Relaxed structures from a DFT study of an O vacancy near the interface of SiO2 on the polar faces of GaN

They can include metastable forms and reference structures, such as a clean host or a free molecule. Learned potentials proposed many of the starting structures, and made any amorphous part.

A periodic cell (Ga79H6N75O72Si33, charge +1, net moment 1 μB), relaxed in HSE06:
265
Lattice="11.4786 0 0 -0.4415 11.4701 0 0.483 -0.349 25.1699" pbc="T T T"
N 2.349 8.842 0.42
N 8.52 7.127 0.48
N 4.585 11.142 0.613
N 9.425 4.173 0.745
N 6.278 4.909 0.714
N 3.269 5.805 0.689
N 0.163 6.481 0.734
N 5.561 8.063 0.65
N 1.898 0.478 0.818
N 1.045 3.486 0.837
N 10.738 9.567 0.805
N 10.324 1.189 0.872
N 7.215 1.941 0.895
N 7.75 10.363 0.868
N 4.132 2.739 0.958
Ga 4.122 9.345 1.172
Ga 5.045 6.271 1.328
Ga 1.91 7.096 1.289
Ga 10.306 7.733 1.256
Ga 1.066 10.098 1.3
Ga 6.761 0.127 1.395
Ga 3.713 0.903 1.374
Ga 2.799 4.035 1.414
Ga 11.177 4.751 1.402
Ga 8.053 5.412 1.355
Ga 7.324 8.536 1.375
Ga 0.578 1.717 1.477
Ga 8.997 2.413 1.465
Ga 5.896 3.202 1.509
Ga 9.492 10.895 1.49
N 10.277 7.779 3.237
N 4.128 9.318 3.184
N 6.773 0.13 3.341
N 3.695 0.903 3.33
N 2.794 4 3.346
N 11.172 4.733 3.335
N 8.083 5.494 3.286
N 5.021 6.279 3.271
N 1.923 7.061 3.251
N 7.245 8.537 3.296
N 1.05 10.08 3.258
N 0.601 1.691 3.395
N 8.975 2.439 3.395
N 5.892 3.21 3.416
N 9.45 10.855 3.405
Ga 3.249 5.789 3.938
Ga 0.15 6.534 3.919
Ga 5.447 8.063 3.918
Ga 2.383 8.832 3.922
Ga 10.773 9.548 3.945
Ga 1.925 0.387 3.962
Ga 10.318 1.175 4.033
Ga 7.206 1.912 4.013
Ga 4.104 2.697 3.995
Ga 1.033 3.481 3.996
Ga 9.407 4.235 3.989
Ga 6.324 5.01 3.989
Ga 8.549 7.264 3.969
Ga 7.668 10.332 3.977
Ga 4.563 11.082 3.952
N 1.911 0.388 5.906
N 7.191 1.924 5.939
N 4.097 2.703 5.937
N 1.02 3.468 5.92
N 9.392 4.248 5.921
N 6.322 5.011 5.922
N 3.254 5.773 5.878
N 0.149 6.528 5.877
N 8.531 7.279 5.911
N 5.45 8.058 5.882
N 2.374 8.837 5.878
N 10.77 9.561 5.891
N 7.658 10.331 5.92
N 4.564 11.095 5.908
N 10.308 1.169 5.967
Ga 3.669 0.9 6.545
Ga 8.958 2.454 6.544
Ga 11.172 4.737 6.537
Ga 1.93 7.047 6.501
Ga 10.296 7.797 6.547
Ga 9.438 10.823 6.548
Ga 6.773 0.135 6.564
Ga 0.616 1.68 6.57
Ga 5.875 3.224 6.557
Ga 2.772 4.005 6.552
Ga 8.072 5.511 6.602
Ga 5.004 6.282 6.573
Ga 7.209 8.554 6.571
Ga 4.134 9.317 6.568
Ga 1.037 10.087 6.571
N 1.942 7.049 8.425
N 6.779 0.141 8.512
N 3.657 0.905 8.491
N 0.623 1.673 8.519
N 8.936 2.456 8.464
N 5.859 3.234 8.496
N 2.733 4.016 8.487
N 11.156 4.718 8.473
N 5.005 6.277 8.527
N 10.28 7.801 8.491
N 7.213 8.56 8.528
N 4.143 9.317 8.534
N 1.032 10.095 8.541
N 9.451 10.813 8.49
N 8.046 5.51 8.556
Ga 10.285 1.175 9.014
Ga 0.175 6.523 9.006
Ga 7.176 1.95 9.126
Ga 4.063 2.731 9.054
Ga 9.387 4.223 9.134
Ga 2.35 8.799 9.135
Ga 4.559 11.136 9.115
Ga 1.924 0.398 9.223
Ga 0.991 3.465 9.187
Ga 6.275 4.989 9.243
Ga 3.23 5.777 9.173
Ga 8.527 7.287 9.198
Ga 5.476 8.03 9.203
Ga 10.764 9.546 9.208
Ga 7.689 10.345 9.163
N 10.245 1.189 10.887
N 3.995 2.762 10.933
N 0.229 6.524 10.871
N 7.131 1.96 11.069
N 9.363 4.211 11.07
N 3.236 5.772 11.092
N 2.386 8.806 11.079
N 7.751 10.374 11.106
N 4.542 11.157 11.089
N 0.904 3.437 11.204
N 8.518 7.276 11.168
N 5.493 8.057 11.215
N 10.799 9.49 11.236
N 1.939 0.41 11.276
N 6.219 4.963 11.253
Ga 4.139 9.348 11.463
Ga 11.109 4.851 11.613
Ga 6.806 0.164 11.687
Ga 3.758 1.053 11.727
Ga 0.445 1.579 11.692
Ga 8.928 2.417 11.656
Ga 5.725 3.122 11.714
Ga 10.354 7.601 11.67
Ga 9.547 10.912 11.674
Ga 2.726 4.004 11.777
Ga 8.024 5.457 11.768
Ga 1.904 7.006 11.777
Ga 7.278 8.625 11.876
Ga 1.103 10.035 11.907
Ga 4.915 6.279 11.964
O 10.616 6.057 13.064
O 10.945 0.326 13.179
O 4.877 2.049 13.191
H 2.747 3.936 13.304
H 1.687 6.941 13.289
O 6.624 -0.175 13.42
O 8.929 1.984 13.413
O 8.17 5.332 13.559
O 1.464 9.747 13.648
O 7.401 8.946 13.666
O 4.755 6.437 13.784
Si 9.806 0.924 14.242
Si 9.588 5.589 14.251
Si 7.056 10.359 14.384
O 8.473 11.126 14.734
Si 4.931 2.412 14.8
O 6.019 3.632 14.891
O 10.113 4.249 14.957
O 3.082 8.058 14.996
Si 2.343 9.491 14.955
O 3.526 10.613 14.961
Si 3.888 6.665 15.129
O 3.471 2.883 15.304
O 2.795 5.456 15.28
O 9.593 6.813 15.31
O 10.552 1.676 15.46
O 5.397 1.182 15.724
O 0.946 3.488 15.659
O 6.084 10.234 15.688
Si 10.86 3.199 15.925
Si 2.459 4.001 15.892
Si 4.719 11.063 15.963
O 7.332 5.823 16.055
Si 6.738 4.298 16.183
O 1.453 9.641 16.283
Si 8.477 6.926 16.46
O 4.739 6.739 16.551
O 7.87 3.284 16.713
O 8.132 8.499 16.681
O 10.408 9.897 16.847
O 5.592 4.411 17.327
O 10.318 3.34 17.465
O 2.595 4.101 17.474
Si 0.403 9.598 17.475
Si 8.945 9.646 17.497
O 4.232 10.788 17.482
O 8.012 10.951 17.701
Si 5.215 5.896 17.874
O 9.055 6.465 17.901
Si 8.792 3.19 18.046
O 0.424 8.135 18.198
O 0.808 10.752 18.556
O 6.541 6.387 18.729
O 8.54 1.807 18.825
Si 2.663 4.846 18.881
O 3.995 5.775 18.925
Si 4.827 -0.184 19.009
Si 7.942 0.322 18.999
O 9.325 9.21 19.022
O 8.331 4.339 19.107
O 1.362 5.778 19.138
Si 8.081 5.942 19.082
O 6.355 0.301 19.183
O 3.906 1.134 19.244
Si 0.909 7.289 19.488
O 2.752 3.623 19.912
O 3.982 10.046 20.008
Si 1.13 -0.195 20.086
O 2.218 8.029 20.071
Si 3.041 2.08 20.241
O 1.591 1.337 20.319
Si 9.356 10.111 20.371
O 8.087 11.096 20.35
O 8.559 6.575 20.495
O 11.175 7.203 20.592
O 10.639 11.07 20.55
Si 2.81 9.3 20.862
O 1.623 10.379 21.049
Si 9.724 7.393 21.267
O 9.341 8.95 21.489
O 3.916 2.239 21.593
O 3.175 8.718 22.349
O 5.346 0.161 22.392
Si 4.77 1.602 22.772
O 9.72 6.838 22.825
O 4.973 5.047 23.361
O 5.903 2.536 23.494
O 5.361 8.889 23.502
O 9.743 2.271 23.641
O 11.104 4.618 23.571
O 2.314 5.012 23.555
O 7.038 6.505 23.585
O 1.055 7.706 23.573
O 1.063 1.095 23.694
Si 2.329 8.661 23.746
O 8.522 4.671 23.755
O 1.855 10.219 23.822
O 9.793 10.61 23.79
Ga 5.48 10.705 23.801
O 7.672 -0.248 23.865
O 3.643 1.184 23.925
Ga 0.798 5.941 23.949
Si 8.651 6.389 23.922
O 7.92 8.645 23.892
Ga 6.463 4.237 23.972
Ga 10.8 0.85 24.076
Si 9.903 3.769 24.137
Si 3.686 5.634 24.065
Si 6.439 7.935 24.115
Si 2.329 0.299 24.231
Si 8.343 10.173 24.275
H 7.686 1.557 25.043
H 1.532 3.114 24.984
H 11.161 9.302 24.958
H 4.674 2.384 25.114

A periodic cell (Ga79H6N75O72Si33, charge +1, net moment 1 μB), relaxed in HSE06:
265
Lattice="11.4786 0 0 -0.4415 11.4701 0 0.483 -0.349 25.1699" pbc="T T T"
N 2.301 8.854 0.386
N 8.491 7.251 0.516
N 4.586 11.125 0.609
N 9.403 4.218 0.696
N 6.268 4.918 0.722
N 3.257 5.797 0.694
N 0.129 6.516 0.721
N 5.428 8.018 0.726
N 1.901 0.499 0.844
N 1.029 3.507 0.838
N 10.72 9.608 0.83
N 7.727 10.383 0.843
N 10.321 1.222 0.896
N 7.208 1.948 0.878
N 4.136 2.756 0.965
Ga 4.063 9.368 1.224
Ga 8.042 5.467 1.269
Ga 1.869 7.105 1.281
Ga 10.278 7.781 1.284
Ga 1.036 10.128 1.321
Ga 6.759 0.14 1.387
Ga 3.726 0.915 1.37
Ga 8.987 2.464 1.435
Ga 2.78 4.013 1.428
Ga 11.138 4.773 1.367
Ga 5.036 6.213 1.419
Ga 7.238 8.582 1.354
Ga 0.566 1.737 1.505
Ga 5.906 3.217 1.515
Ga 9.461 10.928 1.496
N 8.069 5.522 3.248
N 1.909 7.07 3.243
N 4.095 9.335 3.211
N 6.757 0.144 3.336
N 3.687 0.916 3.331
N 2.778 4.009 3.35
N 11.157 4.75 3.315
N 4.997 6.274 3.327
N 10.262 7.803 3.252
N 7.2 8.56 3.286
N 1.034 10.094 3.271
N 0.591 1.704 3.415
N 8.959 2.463 3.379
N 5.883 3.219 3.423
N 9.425 10.872 3.412
Ga 0.127 6.545 3.917
Ga 5.422 8.075 3.935
Ga 2.355 8.84 3.94
Ga 1.919 0.403 3.971
Ga 10.295 1.196 4.029
Ga 7.199 1.924 4.01
Ga 4.098 2.707 4.001
Ga 1.009 3.5 3.999
Ga 9.385 4.263 3.966
Ga 6.333 5.014 3.996
Ga 3.221 5.793 3.961
Ga 8.518 7.282 3.95
Ga 10.75 9.57 3.954
Ga 7.644 10.344 3.98
Ga 4.551 11.101 3.963
N 1.901 0.397 5.914
N 7.18 1.931 5.938
N 4.085 2.711 5.942
N 1.006 3.479 5.921
N 9.378 4.261 5.908
N 6.314 5.017 5.929
N 3.234 5.779 5.893
N 0.134 6.538 5.875
N 8.513 7.291 5.9
N 5.432 8.066 5.893
N 2.356 8.843 5.89
N 10.755 9.574 5.897
N 7.642 10.339 5.923
N 4.551 11.103 5.917
N 10.293 1.18 5.966
Ga 8.945 2.468 6.541
Ga 11.155 4.745 6.535
Ga 1.912 7.053 6.512
Ga 10.278 7.807 6.543
Ga 6.762 0.144 6.57
Ga 3.658 0.909 6.555
Ga 0.602 1.688 6.569
Ga 5.866 3.23 6.561
Ga 2.757 4.008 6.561
Ga 8.063 5.523 6.6
Ga 4.991 6.286 6.577
Ga 7.195 8.562 6.575
Ga 4.118 9.325 6.578
Ga 1.022 10.097 6.58
Ga 9.422 10.835 6.55
N 1.931 7.052 8.433
N 6.769 0.145 8.518
N 3.648 0.909 8.5
N 0.613 1.676 8.519
N 8.926 2.461 8.462
N 5.85 3.235 8.5
N 2.724 4.017 8.494
N 11.146 4.722 8.472
N 4.995 6.279 8.532
N 10.269 7.805 8.489
N 7.203 8.563 8.532
N 4.133 9.321 8.543
N 1.022 10.099 8.547
N 9.44 10.817 8.492
N 8.038 5.515 8.555
Ga 10.274 1.18 9.015
Ga 0.162 6.526 9.007
Ga 7.169 1.953 9.131
Ga 4.055 2.734 9.063
Ga 9.378 4.226 9.133
Ga 2.339 8.802 9.142
Ga 4.551 11.139 9.123
Ga 1.914 0.402 9.229
Ga 0.98 3.467 9.189
Ga 6.268 4.991 9.244
Ga 3.22 5.779 9.179
Ga 8.517 7.29 9.201
Ga 5.466 8.031 9.208
Ga 10.753 9.549 9.21
Ga 7.679 10.348 9.167
N 10.239 1.187 10.888
N 3.991 2.761 10.943
N 0.222 6.523 10.87
N 7.127 1.957 11.074
N 9.358 4.208 11.067
N 3.23 5.77 11.097
N 2.378 8.803 11.085
N 7.745 10.372 11.11
N 4.537 11.154 11.097
N 0.899 3.433 11.204
N 8.512 7.272 11.173
N 5.485 8.053 11.221
N 10.794 9.488 11.241
N 1.934 0.409 11.282
N 6.217 4.958 11.252
Ga 4.132 9.345 11.468
Ga 11.104 4.846 11.61
Ga 6.801 0.162 11.697
Ga 3.753 1.051 11.736
Ga 0.438 1.576 11.695
Ga 8.924 2.416 11.66
Ga 5.722 3.119 11.72
Ga 10.349 7.598 11.671
Ga 9.542 10.91 11.673
Ga 2.719 4.002 11.783
Ga 8.021 5.452 11.771
Ga 1.897 7.003 11.78
Ga 7.272 8.622 11.879
Ga 1.098 10.034 11.917
Ga 4.913 6.27 11.965
O 10.62 6.04 13.062
O 10.951 0.323 13.175
O 4.88 2.029 13.195
H 2.733 3.933 13.31
H 1.677 6.932 13.292
O 6.63 -0.178 13.431
O 8.936 1.979 13.416
O 8.179 5.303 13.558
O 7.401 8.938 13.669
O 1.482 9.742 13.654
O 4.776 6.382 13.789
Si 9.815 0.918 14.242
Si 9.596 5.567 14.25
Si 7.064 10.352 14.39
O 8.486 11.116 14.732
Si 4.94 2.386 14.805
O 6.037 3.597 14.893
O 10.125 4.234 14.968
O 3.123 8.036 14.96
Si 2.365 9.46 14.955
O 3.536 10.592 14.987
Si 3.913 6.638 15.13
O 3.479 2.866 15.297
O 2.808 5.441 15.306
O 9.603 6.799 15.299
O 10.568 1.662 15.459
O 5.394 1.161 15.743
O 0.958 3.479 15.679
O 6.101 10.224 15.7
Si 10.872 3.183 15.934
Si 2.476 3.98 15.905
Si 4.73 11.04 15.986
O 7.355 5.79 16.052
Si 6.76 4.265 16.183
O 1.481 9.556 16.29
Si 8.495 6.899 16.457
O 4.766 6.722 16.551
O 7.886 3.247 16.718
O 8.149 8.471 16.681
O 10.447 9.842 16.858
O 5.614 4.388 17.324
O 10.33 3.31 17.475
O 2.634 4.051 17.488
Si 0.443 9.553 17.492
Si 8.976 9.608 17.498
O 4.254 10.746 17.507
O 8.058 10.924 17.704
Si 5.248 5.876 17.87
O 9.086 6.43 17.889
Si 8.805 3.157 18.055
O 0.476 8.115 18.263
O 0.864 10.736 18.536
O 6.574 6.369 18.72
O 8.55 1.775 18.836
Si 2.713 4.803 18.89
O 4.033 5.749 18.926
Si 4.863 -0.241 19.038
Si 7.98 0.278 19.011
O 9.349 9.163 19.019
O 8.346 4.312 19.107
O 1.411 5.733 19.145
Si 8.112 5.917 19.078
O 6.393 0.23 19.203
O 3.959 1.086 19.279
Si 0.96 7.234 19.53
O 2.824 3.588 19.93
O 4.007 9.991 20.044
Si 1.167 -0.218 20.067
O 2.267 7.957 20.149
O 1.638 1.307 20.324
Si 3.094 2.042 20.263
Si 9.406 10.071 20.361
O 8.128 11.047 20.356
O 8.595 6.562 20.479
O 10.67 11.059 20.504
O 11.23 7.102 20.629
Si 2.828 9.263 20.903
O 1.632 10.334 21.038
Si 9.771 7.338 21.274
O 9.455 8.913 21.474
O 3.949 2.193 21.629
O 5.329 0.079 22.416
O 3.136 8.727 22.439
Si 4.813 1.54 22.799
O 9.706 6.78 22.835
O 5.053 4.896 23.371
O 5.944 2.452 23.523
O 2.455 5.601 23.454
O 5.481 8.837 23.452
O 9.813 2.273 23.606
O 8.437 4.471 23.628
O 11.166 4.604 23.574
O 0.884 7.842 23.604
O 7.04 6.559 23.669
O 7.714 -0.307 23.795
O 1.117 1.24 23.753
O 8.24 8.65 23.824
Si 2.183 8.757 23.761
O 1.748 10.307 23.811
Ga 5.537 10.632 23.803
O 9.874 10.681 23.816
Ga 6.658 4.135 23.931
Ga 0.715 6.045 23.926
O 3.687 1.172 23.967
Si 9.853 3.806 24.045
Si 8.586 7.084 23.951
Ga 10.855 0.912 24.094
Si 3.863 5.586 24.126
Si 5.8 7.492 24.164
Si 8.426 10.181 24.246
Si 2.333 0.365 24.267
H 7.669 1.573 25.025
H 1.484 3.066 24.99
H 11.145 9.342 24.982
H 4.7 2.405 25.121

A periodic cell (Ga79H6N75O72Si33), relaxed in HSE06:
265
Lattice="11.4786 0 0 -0.4415 11.4701 0 0.483 -0.349 25.1699" pbc="T T T"
N 2.299 8.864 0.402
N 8.476 7.255 0.514
N 4.588 11.133 0.63
N 9.408 4.227 0.704
N 6.268 4.919 0.745
N 3.26 5.808 0.729
N 0.137 6.526 0.74
N 1.906 0.504 0.848
N 1.034 3.512 0.845
N 5.426 8.024 0.756
N 10.721 9.615 0.834
N 7.729 10.386 0.847
N 10.325 1.229 0.904
N 7.211 1.953 0.888
N 4.137 2.76 0.976
Ga 4.079 9.364 1.223
Ga 8.033 5.474 1.26
Ga 1.894 7.095 1.279
Ga 10.269 7.782 1.265
Ga 7.206 8.581 1.337
Ga 1.043 10.128 1.318
Ga 6.762 0.144 1.383
Ga 3.733 0.923 1.371
Ga 8.988 2.473 1.43
Ga 2.794 4.051 1.409
Ga 11.145 4.782 1.364
Ga 5.027 6.225 1.429
Ga 0.575 1.745 1.5
Ga 5.905 3.224 1.52
Ga 9.46 10.931 1.491
N 4.094 9.343 3.228
N 6.76 0.148 3.343
N 3.688 0.922 3.341
N 11.16 4.755 3.321
N 8.072 5.526 3.255
N 1.908 7.078 3.261
N 10.26 7.808 3.251
N 7.202 8.567 3.291
N 1.034 10.1 3.276
N 0.593 1.709 3.417
N 8.961 2.469 3.383
N 5.883 3.22 3.436
N 2.778 4.013 3.354
N 5.002 6.277 3.354
N 9.426 10.878 3.414
Ga 0.129 6.553 3.906
Ga 8.516 7.29 3.94
Ga 5.424 8.08 3.929
Ga 2.356 8.844 3.939
Ga 10.75 9.573 3.944
Ga 1.92 0.407 3.965
Ga 10.297 1.202 4.02
Ga 7.2 1.927 4.006
Ga 4.095 2.715 3.995
Ga 1.015 3.506 3.99
Ga 9.387 4.27 3.959
Ga 6.336 5.019 3.992
Ga 3.223 5.797 3.956
Ga 7.645 10.345 3.971
Ga 4.552 11.105 3.959
N 1.901 0.401 5.916
N 7.183 1.934 5.942
N 4.086 2.715 5.947
N 1.007 3.483 5.923
N 9.38 4.264 5.911
N 6.316 5.019 5.935
N 3.234 5.783 5.9
N 0.133 6.542 5.878
N 8.513 7.295 5.903
N 5.433 8.071 5.901
N 2.356 8.848 5.898
N 10.755 9.578 5.897
N 7.644 10.343 5.926
N 4.553 11.108 5.923
N 10.294 1.184 5.966
Ga 3.659 0.913 6.548
Ga 8.947 2.471 6.533
Ga 11.156 4.75 6.526
Ga 1.911 7.057 6.506
Ga 10.278 7.81 6.534
Ga 9.422 10.839 6.541
Ga 6.763 0.147 6.563
Ga 0.602 1.693 6.56
Ga 5.866 3.233 6.553
Ga 2.758 4.013 6.554
Ga 8.064 5.527 6.593
Ga 4.992 6.289 6.569
Ga 7.196 8.566 6.568
Ga 4.119 9.329 6.573
Ga 1.022 10.101 6.573
N 1.931 7.055 8.433
N 6.77 0.148 8.519
N 3.648 0.912 8.5
N 0.613 1.679 8.518
N 8.927 2.463 8.46
N 5.85 3.237 8.5
N 2.724 4.02 8.494
N 11.146 4.725 8.47
N 4.995 6.281 8.532
N 10.268 7.808 8.488
N 7.203 8.566 8.533
N 4.132 9.324 8.547
N 1.021 10.103 8.547
N 9.44 10.821 8.491
N 8.039 5.518 8.556
Ga 10.275 1.183 9.007
Ga 0.162 6.529 8.999
Ga 7.17 1.956 9.124
Ga 4.056 2.737 9.056
Ga 9.379 4.229 9.124
Ga 2.337 8.805 9.136
Ga 4.551 11.142 9.116
Ga 1.914 0.405 9.22
Ga 0.981 3.471 9.179
Ga 6.269 4.993 9.235
Ga 3.22 5.782 9.171
Ga 8.517 7.293 9.194
Ga 5.467 8.033 9.2
Ga 10.753 9.553 9.201
Ga 7.679 10.35 9.16
N 10.239 1.189 10.884
N 3.991 2.763 10.94
N 0.22 6.525 10.866
N 7.127 1.959 11.072
N 9.359 4.208 11.062
N 3.229 5.772 11.093
N 2.376 8.806 11.084
N 7.744 10.374 11.108
N 4.536 11.156 11.095
N 0.9 3.437 11.2
N 6.217 4.96 11.249
N 8.512 7.274 11.172
N 5.485 8.054 11.221
N 10.793 9.491 11.238
N 1.933 0.41 11.281
Ga 4.132 9.347 11.457
Ga 11.104 4.847 11.602
Ga 6.8 0.163 11.69
Ga 3.752 1.052 11.729
Ga 0.441 1.58 11.682
Ga 8.924 2.417 11.654
Ga 5.721 3.121 11.712
Ga 10.348 7.602 11.661
Ga 9.542 10.912 11.667
Ga 2.719 4.005 11.777
Ga 8.021 5.452 11.762
Ga 1.896 7.005 11.773
Ga 7.271 8.624 11.873
Ga 1.096 10.035 11.915
Ga 4.912 6.271 11.959
O 10.623 6.033 13.06
O 10.946 0.318 13.173
O 4.872 2.028 13.194
H 2.733 3.936 13.306
H 1.675 6.929 13.286
O 6.63 -0.172 13.426
O 8.937 1.982 13.413
O 8.18 5.294 13.55
O 7.396 8.941 13.665
O 1.468 9.741 13.658
O 4.772 6.369 13.786
Si 9.812 0.917 14.237
Si 9.595 5.564 14.242
Si 7.06 10.355 14.386
O 8.48 11.119 14.732
Si 4.933 2.385 14.802
O 6.033 3.593 14.886
O 3.124 8.034 14.942
O 10.122 4.236 14.972
Si 2.358 9.455 14.952
O 3.526 10.59 14.983
Si 3.907 6.634 15.124
O 3.475 2.869 15.3
O 2.8 5.441 15.31
O 9.595 6.801 15.286
O 10.565 1.662 15.455
O 5.385 1.158 15.741
O 0.953 3.477 15.681
O 6.094 10.224 15.693
Si 10.867 3.181 15.935
Si 2.47 3.979 15.913
O 7.344 5.795 16.035
Si 4.722 11.036 15.984
Si 6.753 4.27 16.173
O 1.485 9.533 16.295
Si 8.488 6.9 16.445
O 4.757 6.725 16.545
O 7.882 3.255 16.71
O 8.15 8.474 16.674
O 10.456 9.831 16.854
O 5.605 4.391 17.311
O 10.322 3.305 17.474
O 2.623 4.05 17.494
Si 0.447 9.537 17.501
Si 8.982 9.607 17.494
O 4.248 10.732 17.5
O 8.069 10.927 17.692
Si 5.239 5.877 17.864
O 9.079 6.42 17.871
Si 8.794 3.158 18.052
O 0.47 8.098 18.269
O 0.872 10.726 18.535
O 6.568 6.372 18.702
O 8.531 1.775 18.825
Si 2.712 4.792 18.904
O 4.027 5.747 18.921
Si 4.859 -0.261 19.037
Si 7.98 0.27 19.005
O 9.352 9.165 19.013
O 8.336 4.315 19.1
Si 8.106 5.921 19.069
O 6.395 0.2 19.19
O 1.407 5.715 19.162
O 3.967 1.074 19.264
Si 0.95 7.219 19.546
O 2.848 3.571 19.933
O 3.998 9.97 20.032
Si 1.18 -0.224 20.069
O 2.26 7.945 20.145
O 1.667 1.296 20.332
Si 3.128 2.027 20.279
O 8.137 11.048 20.347
Si 9.415 10.072 20.359
O 8.583 6.58 20.456
O 10.676 11.067 20.487
O 11.214 7.085 20.635
Si 2.827 9.245 20.914
O 1.628 10.316 21.037
Si 9.754 7.331 21.289
O 9.469 8.915 21.467
O 4.014 2.168 21.617
O 5.292 0.022 22.425
O 3.133 8.704 22.435
Si 4.858 1.513 22.813
O 9.639 6.76 22.824
O 6.067 2.327 23.52
O 4.929 4.595 23.469
O 2.517 5.705 23.498
O 5.478 8.834 23.515
O 9.851 2.298 23.599
O 11.164 4.647 23.589
O 0.866 7.869 23.624
O 8.417 4.458 23.653
O 6.98 6.555 23.692
O 7.718 -0.301 23.8
O 1.127 1.227 23.751
Si 2.195 8.747 23.774
O 8.258 8.655 23.813
O 1.799 10.312 23.808
Ga 5.549 10.606 23.812
O 9.874 10.694 23.82
Ga 6.62 4.095 23.935
Ga 0.778 6.052 23.944
Si 8.518 7.077 23.948
O 3.698 1.198 23.968
Si 9.856 3.829 24.049
Ga 10.862 0.92 24.101
Si 3.985 5.702 24.113
Si 5.631 7.411 24.169
Si 8.425 10.178 24.246
Si 2.356 0.37 24.267
H 7.649 1.583 25.034
H 1.497 3.082 24.996
H 11.149 9.344 24.985
H 4.687 2.421 25.132
